Relaxed point defects in DyBO3 (P-1)

Each is one defect in a periodic cell, named by the atoms that it adds and removes. Nearby atoms may have rearranged, and its site needn't be the most stable one. Unless it was free, the lattice is the bulk crystal's, which may come from another functional.

One interstitial Ca atom (B20CaDy20O60, charge +2), loosely relaxed in r2SCAN:
101
Lattice="8.088 -6.0208 -0.026 -6.0642 -6.967 5.9712 -8.3031 -5.1389 -5.9845" pbc="T T T"
O -7.097 -6.968 -5.284
Dy -4.849 -6.733 -5.114
O -3.275 -10.386 -4.784
O -0.787 -11.454 -4.632
B -8.236 -6.625 -4.582
Dy -1.15 -9.292 -4.431
B -4.452 -9.803 -4.346
B 1.693 -9.755 -4.318
O -8.902 -7.662 -3.917
O -2.743 -7.721 -3.897
O -5.036 -9.984 -3.157
O -3.64 -13.376 -3.012
O 1.357 -9.94 -3.008
O 0.779 -7.181 -2.886
O -5.417 -7.13 -2.918
Ca -4.712 -4.962 -2.632
O -1.527 -9.576 -2.188
O -7.756 -9.52 -2.189
O -3.376 -3.259 -2.241
B -4.101 -13.467 -1.735
Dy -3.151 -8.031 -1.672
Dy -9.343 -7.9 -1.652
Dy 2.952 -7.807 -1.717
B -5.997 -7.419 -1.714
B 0.163 -7.418 -1.715
Dy -7.411 -13.82 -1.579
B -2.192 -10.611 -1.508
O 2.579 -5.632 -1.47
B 1.835 -4.494 -1.51
O -1.516 -11.771 -1.435
B -8.367 -10.536 -1.448
O -7.659 -11.68 -1.306
O -1.028 -6.867 -1.29
O -5.221 -12.837 -1.234
O -7.144 -6.817 -1.235
O 5.017 -6.763 -1.244
Dy -1.558 -4.522 -1.232
Dy -11.778 -10.588 -1.064
Dy -5.633 -10.573 -1.143
O -3.413 -5.903 -1.116
Dy 0.474 -10.562 -1.019
O -3.397 -14.265 -0.836
O -3.345 -10.259 -0.847
O -9.517 -10.212 -0.768
O 0.82 -8.263 -0.796
O -5.318 -8.243 -0.831
O 0.689 -4.213 -0.797
O -1.312 -2.232 -0.743
O -5.304 -4.522 -0.452
B -4.156 -5.302 -0.109
O -3.136 -4.235 0.629
O -0.842 -9.877 0.738
O -6.904 -9.798 0.715
O -2.825 -7.932 0.705
O -8.931 -7.8 0.689
O 3.227 -7.844 0.696
O 3.204 -3.843 0.705
O -5.076 -15.901 0.798
O -7.064 -13.768 0.782
Dy -0.572 -7.521 1.009
Dy 5.475 -7.45 1.04
O -4.555 -6.24 1.017
Dy -4.733 -13.525 1.064
O -11.361 -11.362 1.149
O -5.093 -11.227 1.128
Dy -6.714 -7.489 1.074
O 1.395 -6.306 1.227
O -1.094 -5.257 1.193
B -2.029 -13.531 1.317
O -2.728 -12.38 1.251
B -3.955 -7.487 1.304
O 0.957 -11.272 1.376
B 2.09 -7.447 1.368
B -8.219 -13.551 1.499
Dy 1.035 -4.187 1.537
O -8.997 -12.425 1.589
B -6.257 -10.674 1.6
Dy -3.002 -10.236 1.591
Dy -8.965 -10.08 1.604
B -2.311 -4.848 1.646
B -0.255 -10.705 1.707
Dy 3.023 -9.985 1.847
O -2.649 -14.589 1.978
O -4.697 -8.329 2.085
O 1.462 -8.428 2.163
O -6.85 -10.944 2.769
O -0.964 -10.902 2.829
O -2.884 -4.955 2.847
O -7.418 -8.212 3.069
O -1.228 -8.019 3.067
O -3.663 -10.381 3.769
O 2.525 -10.34 3.963
B -1.875 -8.266 4.211
Dy -5.273 -8.764 4.295
B -8.059 -8.431 4.254
B 1.888 -11.435 4.562
O -5.508 -6.573 4.568
O -3.058 -7.719 4.672
Dy -1.516 -11.489 4.846
O -1.235 -9.123 5.137
O 0.726 -11.135 5.228

One interstitial Ca atom (B20CaDy20O60), loosely relaxed in r2SCAN:
101
Lattice="8.088 -6.0208 -0.026 -6.0642 -6.967 5.9712 -8.3031 -5.1389 -5.9845" pbc="T T T"
O -7.075 -6.996 -5.265
O -5.082 -8.968 -5.243
O -3.281 -10.412 -4.791
Dy -4.917 -6.605 -4.826
O -0.838 -11.552 -4.637
B -8.225 -6.692 -4.588
Dy -1.112 -9.402 -4.419
B -4.429 -9.799 -4.322
B 1.658 -9.806 -4.305
O -2.778 -7.725 -4.06
O -8.831 -7.744 -3.892
O 0.985 -10.034 -3.159
O -5.023 -9.993 -3.125
O -3.388 -13.239 -2.927
O 0.72 -7.237 -2.927
O -5.463 -7.167 -2.825
O -7.721 -9.546 -2.156
O -1.723 -9.512 -2.147
O -3.638 -3.424 -2.128
Dy -7.274 -13.956 -1.779
B -4.009 -13.465 -1.768
Dy -3.342 -7.893 -1.705
Dy 2.879 -7.869 -1.669
B -6.074 -7.423 -1.656
B 0.124 -7.408 -1.701
Dy -9.325 -7.882 -1.644
O -3.443 -5.654 -1.566
B -8.331 -10.601 -1.467
B -4.223 -4.536 -1.529
O -7.609 -11.749 -1.401
O -1.58 -11.716 -1.377
B -2.301 -10.566 -1.423
O -1.013 -6.713 -1.353
B 1.881 -4.549 -1.401
O -5.176 -12.894 -1.31
O 4.981 -6.78 -1.29
O 2.55 -5.723 -1.348
O -7.244 -6.854 -1.217
Dy -11.736 -10.662 -1.091
Dy 0.406 -10.595 -1.096
Dy -5.69 -10.598 -1.044
O -3.364 -14.325 -0.862
Dy -1.553 -4.365 -0.948
O -9.493 -10.278 -0.803
O -5.401 -8.272 -0.784
O 0.704 -8.255 -0.786
O -5.383 -4.318 -0.815
O 0.699 -4.237 -0.772
O -1.272 -2.124 -0.758
O -3.452 -10.28 -0.718
O -9.258 -14.248 -0.555
O -7.036 -14.041 0.528
O -2.836 -7.652 0.493
O -5.016 -15.937 0.723
O -7.034 -9.864 0.714
O -8.982 -7.891 0.735
O 3.233 -7.853 0.658
B -8.45 -13.831 0.788
O -1 -9.856 0.799
O -2.907 -3.848 0.795
Dy -4.625 -13.661 0.911
Dy 5.462 -7.509 1.037
O -8.879 -12.495 1.122
O 0.857 -11.28 1.134
Dy -6.737 -7.621 1.069
Dy -0.653 -7.577 1.113
O -1.072 -5.266 1.244
O -5.359 -11.529 1.29
O -11.302 -11.315 1.302
B 2.079 -7.563 1.341
O -4.792 -6.465 1.287
O 1.362 -6.414 1.325
B -2.024 -13.586 1.41
O -2.725 -12.428 1.354
Dy 3.036 -10.333 1.539
B -3.785 -7.383 1.474
Dy -9.104 -10.288 1.554
Dy -3.284 -10.265 1.645
Dy 1.112 -4.232 1.612
B -0.293 -10.699 1.666
B -2.254 -4.715 1.693
B -6.12 -10.291 1.838
O 1.484 -8.636 2.006
O -2.662 -14.645 2.061
Ca -7.065 -12.809 2.451
O -3.741 -8.17 2.562
O -2.907 -4.998 2.826
O -0.761 -10.887 2.911
O -7.117 -10.724 2.917
O -7.29 -7.904 3.175
O -1.039 -8.096 3.277
O 2.519 -10.524 3.776
O -3.517 -10.484 3.912
Dy -5.176 -8.818 4.154
B -7.948 -8.227 4.299
B 1.948 -11.576 4.514
B -1.659 -8.225 4.456
O -5.365 -6.663 4.665
Dy -1.475 -11.524 4.856
O -2.803 -7.711 4.947
O 0.789 -11.316 5.201

One interstitial Ca atom (B20CaDy20O60, charge +1, atomic moments summing to 0.6 μB), loosely relaxed in r2SCAN:
101
Lattice="8.088 -6.0208 -0.026 -6.0642 -6.967 5.9712 -8.3031 -5.1389 -5.9845" pbc="T T T"
O -7.118 -6.93 -5.418
Dy -4.909 -6.786 -5.185
O -3.221 -10.371 -4.788
O -0.773 -11.44 -4.638
B -8.209 -6.608 -4.636
B -4.428 -9.844 -4.376
B 1.645 -9.77 -4.373
Dy -1.183 -9.28 -4.389
O -8.828 -7.65 -3.938
O -2.805 -7.68 -3.797
O -5.07 -10.084 -3.228
O -5.775 -7.335 -3.165
O 1.269 -9.989 -3.079
O -3.416 -13.186 -2.882
O 0.755 -7.187 -2.88
Ca -4.889 -5.218 -2.737
O -7.795 -9.546 -2.176
O -1.564 -9.502 -2.137
O -3.467 -3.444 -1.933
B -6 -7.287 -1.769
B -4.041 -13.419 -1.706
Dy -9.352 -7.85 -1.663
B 0.151 -7.42 -1.703
Dy -7.376 -13.838 -1.62
Dy 2.902 -7.827 -1.617
B -2.216 -10.54 -1.463
Dy -3.166 -7.853 -1.487
B 1.925 -4.507 -1.478
O -1.534 -11.698 -1.363
B -8.372 -10.565 -1.428
O 2.62 -5.668 -1.441
O -5.214 -12.845 -1.253
O -7.64 -11.698 -1.287
O -1.02 -6.842 -1.259
Dy -5.638 -10.53 -1.176
O -7.254 -6.844 -1.223
O 5.052 -6.781 -1.244
Dy -1.355 -4.555 -1.194
Dy -11.771 -10.564 -1.136
Dy 0.456 -10.568 -1.056
O -3.363 -5.639 -1.112
O -5.346 -8.24 -0.905
O -3.41 -14.285 -0.804
O -3.374 -10.2 -0.798
O 0.79 -8.25 -0.78
B -3.866 -4.326 -0.803
O 0.786 -4.21 -0.775
O -1.235 -2.201 -0.78
O -9.526 -10.26 -0.739
O 2.818 -10.178 -0.608
O -3.052 -3.889 0.556
O -6.964 -9.843 0.694
O -0.886 -9.839 0.726
O -8.982 -7.864 0.713
O 3.242 -3.891 0.658
O -5.111 -15.887 0.763
O -7.124 -13.807 0.813
O -2.844 -7.846 0.807
O 3.264 -7.741 0.759
Dy -4.786 -13.566 1.045
Dy -6.706 -7.533 0.988
Dy -0.579 -7.492 1.049
O -11.405 -11.36 1.086
O -5.148 -11.283 1.119
Dy 5.502 -7.466 1.066
O -1.128 -5.202 1.116
O 0.92 -11.264 1.213
O -2.781 -12.474 1.341
O 1.349 -6.332 1.326
B -2.043 -13.61 1.394
B -4.035 -7.546 1.436
B 2.099 -7.46 1.426
O -4.738 -6.39 1.396
B -8.286 -13.562 1.516
O -9.073 -12.435 1.525
B -2.318 -4.707 1.541
B -6.306 -10.712 1.57
B -0.26 -10.691 1.641
Dy -3.03 -10.284 1.576
Dy -9.007 -10.167 1.602
Dy 1.133 -4.139 1.637
Dy 3.008 -10.215 1.691
O -4.68 -8.63 2.033
O -2.592 -14.684 2.11
O 1.496 -8.516 2.13
O -6.928 -10.979 2.736
O -2.907 -4.808 2.741
O -0.901 -10.923 2.794
O -7.411 -8.203 3.043
O -1.122 -7.994 3.1
O -3.56 -10.414 3.799
O 2.542 -10.381 3.897
Dy -5.233 -8.765 4.246
B -1.827 -8.266 4.202
B -7.975 -8.362 4.266
B 1.911 -11.446 4.546
O -3.03 -7.715 4.594
O -5.491 -6.591 4.574
Dy -1.459 -11.509 4.811
O -1.222 -9.144 5.122
O 0.756 -11.128 5.219
